Relaxed structures: R-3m Bi(0001) on Fm-3m TaN(100)

5 cells of Bi(0001) on 9 of TaN(100), with [1-210] along [001]; the film is strained by +0.8% and −3.0% in the plane and +1.7% along its normal. The learned potential PET-MAD placed the film on the substrate, for up to three pairs of terminations. DFT then relaxed up to 6 Å on each side of the interface, with the rest of the substrate held and the rest of the film rigid, and the same atoms of each slab alone.

The interface (30 Bi, 54 N and 54 Ta atoms), relaxed in r2SCAN+rVV10:
138
Lattice="3.1032 3.1032 0 -15.5158 12.4126 0 0 0 38.4" pbc="T T F"
N -3.381 3.003 7.116
N -0.277 3.003 7.116
N 2.826 3.003 7.116
N -6.484 6.106 7.116
N -3.381 6.106 7.116
N -9.587 9.209 7.116
N -6.484 9.209 7.116
N -12.69 12.312 7.116
N -9.587 12.312 7.116
Ta 1.272 1.448 7.477
Ta -4.934 4.551 7.477
Ta -1.831 4.551 7.477
Ta 1.272 4.551 7.477
Ta -8.037 7.654 7.477
Ta -4.934 7.654 7.477
Ta -11.14 10.757 7.477
Ta -8.037 10.757 7.477
Ta -11.14 13.86 7.477
Ta -3.341 3.025 9.402
Ta -0.238 3.025 9.402
Ta 2.865 3.025 9.402
Ta -6.444 6.128 9.402
Ta -3.341 6.128 9.402
Ta -9.547 9.231 9.402
Ta -6.444 9.231 9.402
Ta -12.65 12.334 9.402
Ta -9.547 12.334 9.402
N -1.789 1.476 9.654
N 1.314 1.476 9.654
N -4.892 4.58 9.654
N -1.789 4.58 9.654
N -7.995 7.683 9.654
N -4.892 7.683 9.654
N -11.098 10.786 9.654
N -7.995 10.786 9.654
N -11.098 13.889 9.654
N -3.404 3.011 11.657
N -0.301 3.011 11.657
N 2.802 3.011 11.657
N -6.507 6.114 11.657
N -3.404 6.114 11.657
N -9.61 9.217 11.657
N -6.507 9.217 11.657
N -12.713 12.32 11.657
N -9.61 12.32 11.657
Ta 1.259 1.462 11.868
Ta -4.947 4.565 11.868
Ta -1.844 4.565 11.868
Ta 1.259 4.565 11.868
Ta -8.05 7.668 11.868
Ta -4.947 7.668 11.868
Ta -11.154 10.771 11.868
Ta -8.05 10.771 11.868
Ta -11.154 13.874 11.868
Ta -0.058 0.124 13.838
Ta -0.017 3.18 13.82
Ta -12.556 12.595 13.826
Ta -3.185 3.219 13.865
Ta -3.158 6.083 13.883
Ta -6.415 6.331 13.885
Ta -6.299 9.223 13.875
Ta -9.63 9.459 13.88
Ta -9.4 12.489 13.864
N -8.043 7.868 14.03
N -1.632 1.661 14.126
N 1.485 1.697 14.121
N -4.873 4.702 14.052
N -1.536 4.68 14.096
N -4.688 7.706 14.058
N -7.891 10.826 14.052
N -11.065 11.058 14.097
N -10.945 14.063 14.129
N -0.076 3.143 16.097
N -3.335 3.197 16.138
N -3.164 6.129 16.091
N -6.496 6.317 16.101
N -6.293 9.191 16.097
N -9.57 9.442 16.093
N -9.418 12.377 16.144
N -12.558 12.53 16.096
N 2.939 3.138 16.151
Ta -8.061 7.851 16.241
Ta 1.382 1.571 16.32
Ta -1.661 4.608 16.308
Ta -4.915 4.773 16.288
Ta -4.729 7.647 16.284
Ta -7.833 10.805 16.284
Ta -11.104 10.939 16.317
Ta -1.71 1.67 16.35
Ta -10.935 14.005 16.36
Ta -6.453 9.444 18.223
Ta -0.069 0.096 18.282
Ta -3.107 3.048 18.341
Ta -0.073 3.128 18.254
Ta -3.249 6.251 18.326
Ta -9.472 9.349 18.339
Ta -12.584 12.516 18.271
Ta -6.298 6.177 18.359
N -7.869 7.756 18.37
N -4.865 7.846 18.432
Ta -9.542 12.572 18.353
N 1.47 1.663 18.55
N -4.704 4.611 18.453
N -1.652 4.692 18.495
N -11.016 10.944 18.522
N -8 10.987 18.477
N -1.601 1.552 18.658
N -11.04 14.073 18.683
Bi -3.521 6.55 21.221
Bi -8.815 8.576 21.157
Bi -13.939 13.63 21.443
Bi -2.738 2.553 21.495
Bi -6.487 6.407 21.504
Bi -9.652 12.55 21.478
Bi -7.878 10.744 23.046
Bi 2.178 3.734 23.068
Bi -12.129 11.91 23.122
Bi -2.027 4.943 23.226
Bi -4.714 4.489 25.532
Bi -5.944 8.819 25.512
Bi -10.291 10.063 25.537
Bi -11.531 14.413 25.54
Bi -0.336 3.204 25.551
Bi -2.866 2.638 27.175
Bi -4.108 6.982 27.175
Bi -8.452 8.223 27.175
Bi -9.694 12.568 27.175
Bi -14.038 13.809 27.175
Bi 2.042 3.944 29.749
Bi -2.302 5.185 29.749
Bi -6.646 6.426 29.749
Bi -7.888 10.771 29.749
Bi -12.232 12.012 29.749
Bi -0.462 3.344 31.373
Bi -4.806 4.585 31.373
Bi -6.048 8.93 31.373
Bi -10.392 10.171 31.373
Bi -11.633 14.515 31.373

The slab of Fm-3m TaN(100) alone (54 N and 54 Ta atoms), relaxed in r2SCAN+rVV10:
108
Lattice="3.1032 3.1032 0 -15.5158 12.4126 0 0 0 25.6" pbc="T T F"
N -3.381 3.003 7.038
N -0.277 3.003 7.038
N 2.826 3.003 7.038
N -6.484 6.106 7.038
N -3.381 6.106 7.038
N -9.587 9.209 7.038
N -6.484 9.209 7.038
N -12.69 12.312 7.038
N -9.587 12.312 7.038
Ta 1.272 1.448 7.399
Ta -4.934 4.551 7.399
Ta -1.831 4.551 7.399
Ta 1.272 4.551 7.399
Ta -8.037 7.654 7.399
Ta -4.934 7.654 7.399
Ta -11.14 10.757 7.399
Ta -8.037 10.757 7.399
Ta -11.14 13.86 7.399
Ta -3.341 3.025 9.324
Ta -0.238 3.025 9.324
Ta 2.865 3.025 9.324
Ta -6.444 6.128 9.324
Ta -3.341 6.128 9.324
Ta -9.547 9.231 9.324
Ta -6.444 9.231 9.324
Ta -12.65 12.334 9.324
Ta -9.547 12.334 9.324
N -1.789 1.476 9.576
N 1.314 1.476 9.576
N -4.892 4.58 9.576
N -1.789 4.58 9.576
N -7.995 7.683 9.576
N -4.892 7.683 9.576
N -11.098 10.786 9.576
N -7.995 10.786 9.576
N -11.098 13.889 9.576
N -3.404 3.011 11.579
N -0.301 3.011 11.579
N 2.802 3.011 11.579
N -6.507 6.114 11.579
N -3.404 6.114 11.579
N -9.61 9.217 11.579
N -6.507 9.217 11.579
N -12.713 12.32 11.579
N -9.61 12.32 11.579
Ta 1.259 1.462 11.79
Ta -4.947 4.565 11.79
Ta -1.844 4.565 11.79
Ta 1.259 4.565 11.79
Ta -8.05 7.668 11.79
Ta -4.947 7.668 11.79
Ta -11.154 10.771 11.79
Ta -8.05 10.771 11.79
Ta -11.154 13.874 11.79
Ta -3.149 6.348 13.745
Ta -6.232 9.43 13.748
Ta -0.053 0.088 13.768
Ta -3.162 3.212 13.763
Ta -0.057 3.256 13.755
Ta -6.255 6.325 13.759
Ta -9.355 9.434 13.761
Ta -9.338 12.507 13.76
Ta -12.468 12.552 13.762
N -1.596 1.667 14.042
N 1.466 1.669 14.029
N -1.628 4.776 14.035
N -4.708 7.872 14.04
N -10.927 10.978 14.037
N -7.792 10.962 14.04
N -10.895 14.066 14.034
N -4.705 4.775 14.058
N -7.809 7.877 14.055
N -3.211 3.115 16.049
N 3.021 3.083 16.043
N -0.135 3.282 16.027
N -3.199 6.321 16.008
N -6.246 9.346 16.015
N -9.353 12.401 16.03
N -12.571 12.563 16.043
N -6.336 6.253 16.053
N -9.458 9.403 16.054
Ta -1.574 1.62 16.247
Ta 1.333 1.666 16.236
Ta -1.744 4.745 16.249
Ta -7.803 10.851 16.247
Ta -11.027 10.975 16.244
Ta -10.882 13.982 16.234
Ta -4.718 4.743 16.27
Ta -4.767 7.782 16.258
Ta -7.862 7.862 16.265
Ta -0.062 0.163 18.162
Ta -0.024 3.218 18.163
Ta -3.146 3.276 18.177
Ta -6.234 6.371 18.186
Ta -3.137 6.355 18.17
Ta -9.33 9.436 18.177
Ta -6.256 9.47 18.169
Ta -12.43 12.509 18.163
Ta -9.37 12.569 18.159
N 1.528 1.664 18.523
N -1.576 4.793 18.526
N -4.691 7.914 18.539
N -7.816 11.014 18.538
N -10.934 14.109 18.538
N -1.621 1.694 18.574
N -4.707 4.798 18.612
N -7.798 7.89 18.608
N -10.889 10.975 18.565

The strained slab of R-3m Bi(0001) alone (30 Bi atoms), relaxed in r2SCAN+rVV10:
30
Lattice="3.1032 3.1032 0 -15.5158 12.4126 0 0 0 23.04" pbc="T T F"
Bi -2.897 2.547 6.502
Bi -4.138 6.892 6.502
Bi -8.483 8.133 6.501
Bi -9.723 12.478 6.502
Bi -14.068 13.718 6.502
Bi 2.05 3.807 8.142
Bi -2.295 5.048 8.141
Bi -6.64 6.29 8.142
Bi -7.881 10.634 8.142
Bi -12.224 11.876 8.142
Bi -0.508 3.257 10.693
Bi -4.852 4.498 10.693
Bi -6.093 8.842 10.693
Bi -10.438 10.084 10.694
Bi -11.679 14.428 10.693
Bi 1.333 1.415 12.322
Bi -3.011 2.656 12.322
Bi -4.252 7.001 12.322
Bi -8.597 8.242 12.322
Bi -9.838 12.586 12.322
Bi 1.898 3.962 14.896
Bi -2.446 5.204 14.896
Bi -6.791 6.445 14.896
Bi -8.032 10.789 14.896
Bi -12.376 12.03 14.896
Bi -0.606 3.362 16.52
Bi -4.951 4.604 16.52
Bi -6.192 8.948 16.52
Bi -10.536 10.189 16.52
Bi -11.778 14.534 16.52
